Relaxed structures: In0.125Ga0.875As0.8125Sb0.1875/In0.6875Al0.3125P on InP(001)

Each layer is strained to the substrate's lattice, and an alloy is one quasirandom cell.

A superlattice of the two layers (Al6As19Ga20In22P24Sb5), relaxed in r2SCAN:
96
Lattice="8.3226 0 0 0 8.3226 0 0 0 33.9118" pbc="T T T"
In 8.268 0.016 0.666
Ga 0.031 4.155 0.694
Ga 4.139 4.174 0.787
Ga 4.215 8.301 0.756
As 6.278 4.232 2.041
As 2.05 4.137 2.187
As 6.179 8.243 2.186
Sb 2.134 0.021 2.3
Ga 6.312 6.186 3.515
In 6.236 2.129 3.594
Ga 1.978 6.122 3.642
Ga 2.08 2.195 3.734
Sb 4.185 6.199 5.037
As 8.272 6.203 5.03
As 0.049 2.111 5.114
As 4.109 2.132 5.125
Ga 8.251 8.308 6.399
Ga 4.242 0.077 6.465
Ga 8.311 4.166 6.484
Ga 4.164 4.095 6.557
As 6.241 4.142 7.849
As 6.261 0.014 7.88
As 2.079 4.151 7.869
Sb 2.068 8.319 7.908
Ga 6.247 2.123 9.242
Ga 6.234 6.193 9.217
Ga 2.081 2.19 9.34
Ga 2.098 6.119 9.311
As 8.294 2.219 10.608
As 8.308 6.097 10.58
As 4.185 6.196 10.64
As 4.197 2.111 10.669
In 8.256 8.316 11.94
Ga 4.225 8.296 11.965
Ga 4.183 4.171 12.086
Ga 8.309 4.16 12.1
As 6.158 8.239 13.441
Sb 2.155 0.006 13.523
As 2.089 4.139 13.483
As 6.242 4.226 13.454
In 6.2 2.063 14.943
Ga 2.024 6.136 14.92
Ga 6.279 6.241 14.851
Ga 2.118 2.164 14.994
As 0.085 2.089 16.344
As 8.3 6.238 16.263
Sb 4.169 6.302 16.4
As 4.071 2.007 16.476
In 8.321 4.178 17.878
In 0.029 8.313 17.889
Al 4.13 0.081 17.983
In 4.161 4.09 18.007
P 2.173 0.009 19.337
P 6.148 0.039 19.27
P 6.275 4.135 19.369
P 2.047 4.166 19.383
In 6.205 6.259 20.737
In 2.09 2.09 20.833
In 6.232 2.075 20.831
In 2.117 6.245 20.821
P 8.292 6.26 22.177
P 8.32 2.074 22.265
P 4.163 2.19 22.33
P 4.195 6.143 22.289
In 4.187 8.309 23.649
Al 4.184 4.187 23.66
In 8.293 4.199 23.671
In 8.294 8.296 23.668
P 2.194 4.275 24.99
P 2.083 8.219 25.047
P 6.237 0.001 25.148
P 6.121 4.169 25.088
In 2.118 2.087 26.338
Al 6.209 2.083 26.349
Al 2.116 6.248 26.341
Al 6.209 6.248 26.35
P 0.002 6.228 27.52
P 8.221 2.099 27.606
P 4.163 6.359 27.631
P 4.269 1.972 27.719
In 4.176 4.187 28.99
In 8.31 4.185 29.042
Al 4.187 8.306 29.048
In 8.299 8.304 29.019
P 2.183 0.007 30.364
P 2.108 4.155 30.434
P 6.141 8.299 30.43
P 6.216 4.185 30.457
In 2.141 2.071 31.882
In 6.189 2.096 31.871
In 6.203 6.228 31.926
In 2.128 6.252 31.854
P 8.32 2.186 33.254
P 0.028 6.146 33.28
P 4.173 2.082 33.441
P 4.141 6.234 33.419
